Relaxed structures: P41212 Ti5Si4(001) on I4/mmm Ba2SnO4(001)

2 cells of Ti5Si4(001) on 5 of Ba2SnO4(001), with [1-10] along [2-10]; the film is strained by −1.9% and −1.9% in the plane and +1.0% along its normal. The learned potential PET-MAD placed the film on the substrate, for up to three pairs of terminations. DFT then relaxed up to 6 Å on each side of the interface, with the rest of the substrate held and the rest of the film rigid, and the same atoms of each slab alone.

The interface (30 Ba, 60 O, 32 Si, 15 Sn and 40 Ti atoms), relaxed in r2SCAN+rVV10:
177
Lattice="4.1438 8.2876 0 -8.2876 4.1438 0 0 0 44.8" pbc="T T F"
O -0.004 0.004 6.801
O -4.148 4.147 6.801
O -0.004 4.147 6.801
O -4.148 8.291 6.801
O -0.004 8.291 6.801
Ba -2.071 2.072 6.899
Ba -6.215 6.216 6.899
Ba -2.071 6.216 6.899
Ba 2.072 6.216 6.899
Ba -2.071 10.36 6.899
Sn -0.004 0.001 8.84
O -4.146 2.074 8.843
O -0.002 2.074 8.843
O -6.219 4.144 8.843
Sn -4.148 4.145 8.84
O -2.075 4.144 8.843
Sn -0.004 4.145 8.84
O 2.069 4.144 8.843
O -4.146 6.217 8.843
O -0.002 6.217 8.843
Sn -4.148 8.289 8.84
O -2.075 8.288 8.843
Sn -0.004 8.289 8.84
O 2.069 8.288 8.843
O -4.146 10.361 8.843
Ba -2.076 2.071 10.785
Ba -6.22 6.215 10.785
Ba -2.076 6.215 10.785
Ba 2.068 6.215 10.785
Ba -2.076 10.359 10.785
O -0.001 0.005 10.909
O -4.145 4.149 10.909
O -0.001 4.149 10.909
O -4.145 8.292 10.909
O -0.001 8.292 10.909
O -2.072 2.072 13.406
O -6.216 6.216 13.406
O -2.072 6.216 13.406
O 2.072 6.216 13.406
O -2.072 10.359 13.406
Ba 0 0 13.53
Ba -4.144 4.144 13.53
Ba 0 4.144 13.53
Ba -4.144 8.288 13.53
Ba 0 8.288 13.53
O -4.144 2.072 15.477
Sn -2.072 2.072 15.477
O 0 2.072 15.477
O -6.216 4.144 15.477
O -2.072 4.144 15.477
O 2.072 4.144 15.477
Sn -6.216 6.216 15.477
O -4.144 6.216 15.477
Sn -2.072 6.216 15.477
O 0 6.216 15.477
Sn 2.072 6.216 15.477
O -2.072 8.288 15.477
O 2.072 8.288 15.477
O -4.144 10.359 15.477
Sn -2.072 10.359 15.477
Ba 0 0 17.423
Ba -4.144 4.144 17.423
Ba 0 4.144 17.423
Ba -4.144 8.288 17.423
Ba 0 8.288 17.423
O -2.072 2.072 17.547
O -6.216 6.216 17.547
O -2.072 6.216 17.547
O 2.072 6.216 17.547
O -2.072 10.359 17.547
O -4.133 8.356 19.945
O 0.068 8.222 20.014
O 4.013 8.172 19.994
O -4.242 4.168 20.121
Ba -1.976 10.433 20.149
Ba -2.071 2.098 20.183
O 0.189 4.131 20.154
Ba -2.043 6.133 20.198
Ba -6.239 6.223 20.224
Ba 2.009 6.167 20.179
O -2.068 4.121 21.907
Sn -4.054 8.328 21.939
Sn 4.093 8.24 22.035
O -0.137 1.929 22.146
O -6.335 4.185 22.096
Sn 0.01 8.22 22.084
O 0.072 10.208 22.106
O -4.079 6.343 22.205
O -0.129 6.272 22.191
O -2.064 8.366 22.16
Sn -4.128 4.182 22.251
Sn -0.019 4.156 22.296
O -4.043 10.36 22.283
O 2.072 8.114 22.383
O -5.981 8.364 22.392
Ba -2.185 2.042 24.023
Ba -1.974 10.405 23.988
Ba -6.305 6.284 24.138
Ba 2.425 6.125 24.313
Ba -2.206 6.173 24.272
O -0.176 8.334 24.327
O -8.18 4.158 24.432
O -3.631 8.489 25.011
O -0.682 4.224 25.689
Si 0.046 7.84 25.945
O -4.845 5.167 25.973
Si -0.185 0.437 26.07
Ti -3.162 8.857 26.746
Ti -5.682 3.736 26.918
Ti 0.215 5.44 26.891
Ti -0.857 2.867 26.986
Si -0.651 9.628 27.434
Ti -4.366 6.157 27.533
Ti 1.904 8.329 27.584
Si -3.966 11.142 27.628
Si 1.513 3.344 27.722
Si -2.086 5.036 28.078
Ti -1.292 7.298 28.359
Ti -3.349 3.037 28.533
Ti -7.46 5.184 28.5
Ti -5.395 9.343 28.516
Si 0.941 6.592 29.165
Si -3.526 7.958 29.209
Si -1.439 1.723 29.276
Si -5.233 4.527 29.25
Ti -0.238 4.147 29.638
Ti -2.328 10.407 29.633
Ti 0.394 9.017 29.992
Ti -5.805 6.947 30.055
Ti 3.09 7.671 30.447
Ti -3.133 5.618 30.496
Si 1.86 5.185 30.844
Si -4.354 3.074 30.859
Si -1.874 8.079 30.897
Si 0.196 1.826 30.973
Ti -2.087 2.498 31.618
Ti -6.206 4.594 31.577
Ti -0.008 6.681 31.56
Ti -4.161 8.724 31.579
Si -1.416 4.752 32.187
Si -3.488 10.967 32.187
Si -4.759 6.414 32.345
Si 1.456 8.486 32.345
Ti 1.047 3.528 32.719
Ti -1.025 9.744 32.719
Ti -3.819 4.156 33.11
Ti 2.397 6.228 33.11
Ti -0.387 0.651 33.516
Ti -2.459 6.867 33.516
Si -6.221 3.576 33.879
Si -0.005 5.648 33.879
Si -2.829 1.871 34.029
Si -4.9 8.087 34.029
Ti -1.474 3.79 34.626
Ti -3.546 10.006 34.626
Ti -5.614 5.805 34.68
Ti 0.602 7.876 34.68
Si 0.422 2.347 35.295
Si -1.649 8.562 35.295
Si -3.301 5.239 35.415
Si 2.915 7.311 35.415
Ti -4.565 2.752 35.643
Ti 1.651 4.824 35.643
Ti -7.281 4.121 36.207
Ti -1.066 6.193 36.207
Ti -1.712 1.353 36.506
Ti -3.784 7.568 36.506
Si -0.369 3.821 37.028
Si -2.441 10.037 37.028
Si -4.971 4.944 37.105
Si 1.245 7.016 37.105
Ti -2.612 4.455 37.725
Ti -6.835 6.414 37.659
Ti -0.619 8.486 37.659
Ti -4.683 10.671 37.725
Si -3.592 2.275 38.042
Si -5.664 8.491 38.042

The strained slab of P41212 Ti5Si4(001) alone (32 Si and 40 Ti atoms), relaxed in r2SCAN+rVV10:
72
Lattice="4.1438 8.2876 0 -8.2876 4.1438 0 0 0 25.6" pbc="T T F"
Si -8.147 4.356 6.869
Si -1.931 6.428 6.869
Ti -0.905 2.632 7.635
Ti -5.847 3.337 7.597
Ti 0.369 5.409 7.597
Ti -2.977 8.848 7.635
Si 1.48 3.202 8.27
Ti -4.21 6.194 8.344
Ti 2.005 8.266 8.344
Si -0.592 9.418 8.27
Si -1.939 4.842 8.602
Si -4.011 11.058 8.602
Ti -3.315 2.938 9.205
Ti -5.387 9.153 9.205
Ti -7.438 5.104 9.266
Ti -1.222 7.176 9.266
Si -5.187 4.415 9.855
Si 1.029 6.487 9.855
Si -1.4 1.672 9.985
Si -3.472 7.888 9.985
Ti -0.19 4.075 10.349
Ti -2.262 10.29 10.349
Ti -5.758 6.841 10.725
Ti 0.458 8.913 10.725
Ti -3.071 5.502 11.146
Ti 3.145 7.574 11.146
Si -4.297 3 11.544
Si 1.918 5.072 11.544
Si 0.244 1.755 11.695
Si -1.828 7.971 11.695
Ti -2.042 2.424 12.319
Ti -6.152 4.507 12.257
Ti 0.064 6.579 12.257
Ti -4.114 8.64 12.319
Si -1.361 4.668 12.891
Si -3.433 10.884 12.891
Si -4.704 6.33 13.048
Si 1.511 8.402 13.048
Ti 1.102 3.444 13.423
Ti -0.97 9.66 13.423
Ti -3.764 4.072 13.814
Ti 2.452 6.144 13.814
Ti -0.332 0.567 14.22
Ti -2.404 6.783 14.22
Si -6.166 3.492 14.582
Si 0.05 5.564 14.582
Si -2.774 1.787 14.732
Si -4.845 8.003 14.732
Ti -1.419 3.706 15.329
Ti -3.491 9.922 15.329
Ti -5.559 5.721 15.384
Ti 0.657 7.793 15.384
Si 0.477 2.263 15.998
Si -1.595 8.479 15.998
Si -3.246 5.155 16.119
Si 2.97 7.227 16.119
Ti -4.51 2.668 16.347
Ti 1.706 4.74 16.347
Ti -7.226 4.038 16.91
Ti -1.011 6.109 16.91
Ti -1.657 1.269 17.21
Ti -3.729 7.484 17.21
Si -0.314 3.737 17.731
Si -2.386 9.953 17.731
Si -4.915 4.861 17.808
Si 1.3 6.932 17.808
Ti -2.557 4.372 18.428
Ti -6.78 6.33 18.363
Ti -0.564 8.402 18.363
Ti -4.628 10.587 18.428
Si -3.537 2.192 18.745
Si -5.609 8.407 18.745

The interface (30 Ba, 60 O, 32 Si, 15 Sn and 40 Ti atoms), relaxed in r2SCAN+rVV10:
177
Lattice="4.1438 8.2876 0 -8.2876 4.1438 0 0 0 44.8" pbc="T T F"
O -0.004 0.004 6.714
O -4.148 4.147 6.714
O -0.004 4.147 6.714
O -4.148 8.291 6.714
O -0.004 8.291 6.714
Ba -2.071 2.072 6.811
Ba -6.215 6.216 6.811
Ba -2.071 6.216 6.811
Ba 2.072 6.216 6.811
Ba -2.071 10.36 6.811
Sn -0.004 0.001 8.753
O -4.146 2.074 8.756
O -0.002 2.074 8.756
O -6.219 4.144 8.755
Sn -4.148 4.145 8.753
O -2.075 4.144 8.755
Sn -0.004 4.145 8.753
O 2.069 4.144 8.755
O -4.146 6.217 8.756
O -0.002 6.217 8.756
Sn -4.148 8.289 8.753
O -2.075 8.288 8.755
Sn -0.004 8.289 8.753
O 2.069 8.288 8.755
O -4.146 10.361 8.756
Ba -2.076 2.071 10.698
Ba -6.22 6.215 10.698
Ba -2.076 6.215 10.698
Ba 2.068 6.215 10.698
Ba -2.076 10.359 10.698
O -0.001 0.005 10.822
O -4.145 4.149 10.822
O -0.001 4.149 10.822
O -4.145 8.292 10.822
O -0.001 8.292 10.822
O -2.072 2.072 13.318
O -6.216 6.216 13.318
O -2.072 6.216 13.318
O 2.072 6.216 13.318
O -2.072 10.359 13.318
Ba 0 0 13.443
Ba -4.144 4.144 13.443
Ba 0 4.144 13.443
Ba -4.144 8.288 13.443
Ba 0 8.288 13.443
O -4.144 2.072 15.389
Sn -2.072 2.072 15.389
O 0 2.072 15.389
O -6.216 4.144 15.389
O -2.072 4.144 15.389
O 2.072 4.144 15.389
Sn -6.216 6.216 15.389
O -4.144 6.216 15.389
Sn -2.072 6.216 15.389
O 0 6.216 15.389
Sn 2.072 6.216 15.389
O -2.072 8.288 15.389
O 2.072 8.288 15.389
O -4.144 10.359 15.389
Sn -2.072 10.359 15.389
Ba 0 0 17.336
Ba -4.144 4.144 17.336
Ba 0 4.144 17.336
Ba -4.144 8.288 17.336
Ba 0 8.288 17.336
O -2.072 2.072 17.46
O -6.216 6.216 17.46
O -2.072 6.216 17.46
O 2.072 6.216 17.46
O -2.072 10.359 17.46
O -3.952 4.061 19.906
O -4.15 8.251 19.893
O -0.007 4.274 19.976
O 0.107 8.16 19.96
Ba -2.036 2.061 20.118
Ba -6.264 6.224 20.103
Ba -2.06 6.185 20.054
Ba 2.115 6.232 20.112
O 3.964 8.359 20.067
Ba -2.095 10.378 20.08
O -6.131 4.147 21.811
O -4.111 6.2 21.882
Sn -4.138 8.259 21.949
O -4.117 10.285 21.91
Sn -4.091 4.126 21.954
Sn 0.024 4.189 22.042
O -2.021 8.255 21.988
Sn -0.021 8.251 21.987
O -0.013 10.305 22.027
O -0.011 2.2 22.11
O 2.051 4.175 22.051
Sn -0.039 0.026 22.183
O -2.009 4.181 22.164
O -0.021 6.207 22.404
O 1.898 8.249 22.477
Ba -2.169 10.478 23.84
O -4.14 8.214 23.948
O -4.153 4.155 23.969
Ba -5.972 6.09 23.962
Ba -2.214 2.191 24.122
Ba -2.182 6.272 24.088
Ba 2.188 5.962 24.262
O 0.267 4.09 24.529
O -0.628 8.585 24.703
O 0.148 1.553 25.628
Ti 0.498 3.31 26.213
Ti -0.956 8.972 26.454
Ti -0.334 0.571 27.136
Si -5.181 7.7 27.074
Si -2.906 1.47 27.309
Si -2.255 11.474 27.342
Ti -2.708 6.728 27.379
Si -0.419 5.468 27.463
Ti -3.675 9.557 27.974
Ti -1.644 3.455 28.086
Ti -5.723 5.46 28.139
Ti 0.55 7.544 28.245
Si 2.856 7.022 28.778
Si 0.318 2.185 28.851
Si -3.485 4.897 28.86
Si -1.73 8.357 28.917
Ti -4.669 2.442 29.211
Ti 1.5 4.575 29.154
Ti -4.065 7.322 29.611
Ti -1.946 1.106 29.673
Ti -7.551 3.931 30.073
Ti -1.373 5.984 30.103
Si -4.633 9.682 30.402
Si -2.584 3.472 30.466
Si -6.327 6.391 30.535
Si -0.101 8.428 30.616
Ti 1.814 7.045 31.146
Ti -0.323 2.898 31.215
Ti -4.445 4.992 31.189
Ti -2.391 9.114 31.244
Si -5.843 3.068 31.782
Si 0.379 5.142 31.78
Si -0.897 0.593 31.948
Si -3 6.821 31.939
Ti -3.381 1.834 32.326
Ti -5.453 8.05 32.326
Ti -2.036 4.529 32.728
Ti -4.108 10.744 32.728
Ti -6.884 5.183 33.122
Ti -0.668 7.254 33.122
Si -4.425 3.943 33.488
Si 1.791 6.015 33.488
Si -1.063 2.251 33.661
Si -3.134 8.467 33.661
Ti 0.302 4.161 34.212
Ti -1.77 10.377 34.212
Ti -3.835 6.188 34.256
Ti 2.38 8.26 34.256
Si -6.076 6.873 34.879
Si 0.14 8.945 34.879
Si -1.504 5.627 34.999
Si -3.576 11.842 34.999
Ti -2.796 3.143 35.331
Ti -4.868 9.359 35.331
Ti -5.463 4.48 35.78
Ti 0.753 6.552 35.78
Ti 0.121 1.694 36.296
Ti -1.951 7.91 36.296
Si 1.298 4.118 36.56
Si -3.185 5.491 36.619
Si 3.031 7.563 36.619
Si -0.773 10.334 36.56
Ti -5.098 6.843 37.297
Ti 1.117 8.915 37.297
Ti -0.9 4.83 37.359
Ti -2.972 11.045 37.359
Si -1.766 2.621 37.859
Si -3.838 8.837 37.859
Ti -4.043 3.748 38.141
Ti 2.173 5.82 38.141
Si -6.329 4.923 38.236
Si -0.113 6.995 38.236

The strained slab of P41212 Ti5Si4(001) alone (32 Si and 40 Ti atoms), relaxed in r2SCAN+rVV10:
72
Lattice="4.1438 8.2876 0 -8.2876 4.1438 0 0 0 25.6" pbc="T T F"
Ti 0.922 3.171 7.018
Ti -1.15 9.387 7.018
Si -2.827 1.483 7.452
Si -4.899 7.698 7.452
Ti -0.401 0.461 7.63
Ti -2.473 6.676 7.63
Si -6.43 3.32 7.741
Si -0.214 5.392 7.741
Ti -1.516 3.388 8.373
Ti -3.588 9.603 8.373
Ti -5.64 5.513 8.481
Ti 0.576 7.585 8.481
Si -3.364 4.895 9.14
Si 2.852 6.967 9.14
Si 0.403 2.136 9.241
Si -1.669 8.352 9.241
Ti -4.592 2.432 9.446
Ti 1.624 4.503 9.446
Ti -1.886 1.085 9.968
Ti -3.958 7.301 9.968
Ti -7.493 3.914 10.408
Ti -1.277 5.986 10.408
Si -2.49 3.454 10.762
Si -4.562 9.67 10.762
Si -6.237 6.36 10.915
Si -0.022 8.432 10.915
Ti -4.343 4.963 11.493
Ti 1.873 7.035 11.493
Ti -0.238 2.884 11.571
Ti -2.31 9.1 11.571
Si -5.775 3.062 12.122
Si 0.441 5.134 12.122
Si -0.839 0.584 12.274
Si -2.911 6.8 12.274
Ti -3.304 1.822 12.658
Ti -5.376 8.038 12.658
Ti -1.959 4.516 13.059
Ti -4.031 10.732 13.059
Ti -6.807 5.17 13.454
Ti -0.591 7.242 13.454
Si -4.348 3.931 13.82
Si 1.868 6.003 13.82
Si -0.985 2.239 13.992
Si -3.057 8.455 13.992
Ti 0.379 4.149 14.544
Ti -1.693 10.365 14.544
Ti -3.758 6.176 14.588
Ti 2.458 8.248 14.588
Si -5.999 6.86 15.211
Si 0.217 8.932 15.211
Si -1.426 5.614 15.331
Si -3.498 11.83 15.331
Ti -2.719 3.131 15.663
Ti -4.791 9.347 15.663
Ti -5.385 4.468 16.112
Ti 0.83 6.54 16.112
Ti 0.198 1.681 16.628
Ti -1.874 7.897 16.628
Si 1.376 4.105 16.891
Si -0.696 10.321 16.891
Si -3.108 5.479 16.951
Si 3.108 7.551 16.951
Ti -5.021 6.831 17.629
Ti 1.195 8.903 17.629
Ti -0.823 4.817 17.691
Ti -2.895 11.033 17.691
Si -1.689 2.608 18.19
Si -3.761 8.824 18.19
Ti -3.965 3.735 18.472
Ti 2.25 5.807 18.472
Si -6.251 4.91 18.567
Si -0.036 6.982 18.567

The interface (30 Ba, 60 O, 32 Si, 15 Sn and 40 Ti atoms), relaxed in r2SCAN+rVV10:
177
Lattice="4.1438 8.2876 0 -8.2876 4.1438 0 0 0 46.08" pbc="T T F"
O -0.004 0.004 7.071
O -4.148 4.147 7.071
O -0.004 4.147 7.071
O -4.148 8.291 7.071
O -0.004 8.291 7.071
Ba -2.071 2.072 7.169
Ba -6.215 6.216 7.169
Ba -2.071 6.216 7.169
Ba 2.072 6.216 7.169
Ba -2.071 10.36 7.169
Sn -0.004 0.001 9.111
O -4.146 2.074 9.113
O -0.002 2.074 9.113
O -6.219 4.144 9.113
Sn -4.148 4.145 9.111
O -2.075 4.144 9.113
Sn -0.004 4.145 9.111
O 2.069 4.144 9.113
O -4.146 6.217 9.113
O -0.002 6.217 9.113
Sn -4.148 8.289 9.111
O -2.075 8.288 9.113
Sn -0.004 8.289 9.111
O 2.069 8.288 9.113
O -4.146 10.361 9.113
Ba -2.076 2.071 11.055
Ba -6.22 6.215 11.055
Ba -2.076 6.215 11.055
Ba 2.068 6.215 11.055
Ba -2.076 10.359 11.055
O -0.001 0.005 11.179
O -4.145 4.149 11.179
O -0.001 4.149 11.179
O -4.145 8.292 11.179
O -0.001 8.292 11.179
O -2.072 2.072 13.676
O -6.216 6.216 13.676
O -2.072 6.216 13.676
O 2.072 6.216 13.676
O -2.072 10.359 13.676
Ba 0 0 13.8
Ba -4.144 4.144 13.8
Ba 0 4.144 13.8
Ba -4.144 8.288 13.8
Ba 0 8.288 13.8
O -4.144 2.072 15.747
Sn -2.072 2.072 15.747
O 0 2.072 15.747
O -6.216 4.144 15.747
O -2.072 4.144 15.747
O 2.072 4.144 15.747
Sn -6.216 6.216 15.747
O -4.144 6.216 15.747
Sn -2.072 6.216 15.747
O 0 6.216 15.747
Sn 2.072 6.216 15.747
O -2.072 8.288 15.747
O 2.072 8.288 15.747
O -4.144 10.359 15.747
Sn -2.072 10.359 15.747
Ba 0 0 17.693
Ba -4.144 4.144 17.693
Ba 0 4.144 17.693
Ba -4.144 8.288 17.693
Ba 0 8.288 17.693
O -2.072 2.072 17.818
O -6.216 6.216 17.818
O -2.072 6.216 17.818
O 2.072 6.216 17.818
O -2.072 10.359 17.818
O -0.041 0.148 20.293
O 0.028 3.995 20.301
O -4.118 4.149 20.313
O 0.115 8.221 20.327
O -4.262 8.357 20.336
Ba -2.122 2.068 20.447
Ba -6.162 6.227 20.448
Ba -2.083 6.211 20.476
Ba 2.074 6.217 20.489
Ba -2.06 10.354 20.471
O -2.077 8.276 22.238
Sn 0.008 0.053 22.308
Sn -0.001 4.103 22.32
O -4.139 6.216 22.309
O -0.005 10.354 22.29
Sn -4.139 4.145 22.386
O -6.246 4.172 22.39
O -0.011 6.15 22.417
Sn -4.167 8.298 22.401
Sn 0.008 8.257 22.389
O -4.127 10.435 22.44
O -2.025 4.119 22.459
O 2.013 4.151 22.545
O 2.129 8.282 22.556
O -0.008 2.075 22.855
O -4.127 4.134 24.38
O -4.089 8.27 24.381
O -0.055 8.349 24.372
Ba -2.044 10.208 24.412
Ba -2.153 6.35 24.495
Ba -2.389 2.079 24.564
Ba -6.003 6.082 24.622
Ba 2.086 6.211 24.637
O -7.335 3.956 25.614
O -0.054 5.138 25.576
Ti -6.983 3.622 27.334
Ti -0.404 5.346 27.319
Si -3.813 9.374 27.423
Si -1.715 3.073 27.557
Si 0.583 7.762 27.768
Si -5.61 5.744 27.937
Ti -3.575 4.482 28.297
Ti 2.609 6.541 28.385
Ti -1.619 8.663 28.367
Ti 0.459 2.396 28.466
Si -5.118 2.646 29.014
Si 1.189 4.635 29.104
Si -2.205 6.356 29.079
Si -0.239 0.146 29.202
Ti -2.648 1.339 29.434
Ti -4.643 7.592 29.437
Ti -1.252 4.069 29.941
Ti -3.333 10.29 29.922
Ti -6.165 4.67 30.413
Ti 0.082 6.727 30.385
Si -3.649 3.475 30.669
Si 2.6 5.525 30.725
Si -2.369 7.996 30.793
Si -0.335 1.786 30.865
Ti -0.996 9.899 31.412
Ti 1.074 3.666 31.457
Ti -3.033 5.716 31.475
Ti 3.162 7.774 31.521
Si 0.913 8.483 32.049
Si -5.279 6.411 32.051
Si -0.749 5.114 32.226
Si -2.822 11.319 32.224
Ti -2.005 2.65 32.581
Ti -4.046 8.851 32.588
Ti -4.681 3.994 32.999
Ti 1.535 6.066 32.999
Ti -7.405 5.36 33.392
Ti -1.189 7.432 33.392
Si -6.167 7.823 33.772
Si 0.049 9.895 33.772
Si -2.402 4.965 33.931
Si -4.474 11.18 33.931
Ti -0.124 4.275 34.543
Ti -4.311 6.33 34.468
Ti 1.905 8.402 34.468
Ti -2.196 10.491 34.543
Si -0.818 2.034 35.125
Si -2.89 8.25 35.125
Si -5.772 4.53 35.274
Si 0.443 6.602 35.274
Ti -3.297 3.262 35.633
Ti -5.369 9.478 35.633
Ti -6.719 6.779 36.072
Ti -0.504 8.851 36.072
Ti -8.073 4.09 36.546
Ti -1.857 6.162 36.546
Si -2.202 1.114 36.793
Si -4.274 7.33 36.793
Si -5.609 2.845 36.906
Si 0.607 4.917 36.906
Ti -0.832 3.045 37.556
Ti -5.017 5.155 37.639
Ti 1.199 7.227 37.639
Ti -2.904 9.261 37.556
Si -2.79 4.354 38.245
Si -4.862 10.569 38.245
Ti -3.829 1.968 38.426
Ti -5.901 8.184 38.426
Si -7.235 5.888 38.554
Si -1.019 7.96 38.554
Ti -1.16 0.584 39.017
Ti -3.232 6.799 39.017

The strained slab of P41212 Ti5Si4(001) alone (32 Si and 40 Ti atoms), relaxed in r2SCAN+rVV10:
72
Lattice="4.1438 8.2876 0 -8.2876 4.1438 0 0 0 25.6" pbc="T T F"
Si -1.72 3.201 6.959
Si -3.791 9.417 6.959
Ti -6.806 3.453 7.114
Ti -0.59 5.525 7.113
Si -5.657 5.724 7.372
Si 0.558 7.796 7.372
Ti 0.419 2.434 7.938
Ti -3.615 4.491 7.876
Ti 2.601 6.563 7.876
Ti -1.653 8.65 7.938
Si -5.048 2.587 8.622
Si 1.168 4.659 8.622
Si -0.234 0.168 8.71
Si -2.306 6.383 8.71
Ti -2.613 1.393 8.938
Ti -4.684 7.609 8.938
Ti -1.262 4.1 9.461
Ti -3.334 10.316 9.461
Ti -6.165 4.672 9.937
Ti 0.051 6.744 9.937
Si -3.634 3.484 10.248
Si 2.582 5.556 10.248
Si -0.329 1.81 10.38
Si -2.401 8.026 10.38
Ti 1.068 3.695 10.995
Ti -1.004 9.91 10.995
Ti -3.06 5.732 11.059
Ti 3.156 7.804 11.059
Si -5.305 6.427 11.594
Si 0.911 8.499 11.594
Si -0.764 5.123 11.771
Si -2.836 11.338 11.771
Ti -1.998 2.666 12.136
Ti -4.07 8.882 12.136
Ti -4.691 4.011 12.549
Ti 1.525 6.082 12.549
Ti -7.415 5.377 12.941
Ti -1.199 7.448 12.941
Si -6.177 7.839 13.321
Si 0.039 9.911 13.321
Si -2.412 4.981 13.48
Si -4.484 11.197 13.48
Ti -4.321 6.347 14.017
Ti 1.895 8.419 14.017
Ti -0.134 4.292 14.093
Ti -2.206 10.507 14.093
Si -0.828 2.051 14.674
Si -2.9 8.266 14.674
Si -5.782 4.547 14.823
Si 0.433 6.619 14.823
Ti -3.307 3.278 15.182
Ti -5.379 9.494 15.182
Ti -6.73 6.796 15.622
Ti -0.514 8.868 15.622
Ti -8.083 4.107 16.096
Ti -1.867 6.179 16.096
Si -2.212 1.131 16.342
Si -4.284 7.346 16.342
Si -5.619 2.861 16.455
Si 0.596 4.933 16.455
Ti -0.842 3.062 17.105
Ti -2.914 9.277 17.105
Ti -5.027 5.172 17.188
Ti 1.188 7.244 17.188
Si -2.8 4.37 17.795
Si -4.872 10.586 17.795
Ti -3.839 1.985 17.975
Ti -5.911 8.201 17.975
Si -7.245 5.905 18.103
Si -1.029 7.977 18.103
Ti -1.17 0.6 18.566
Ti -3.242 6.816 18.566
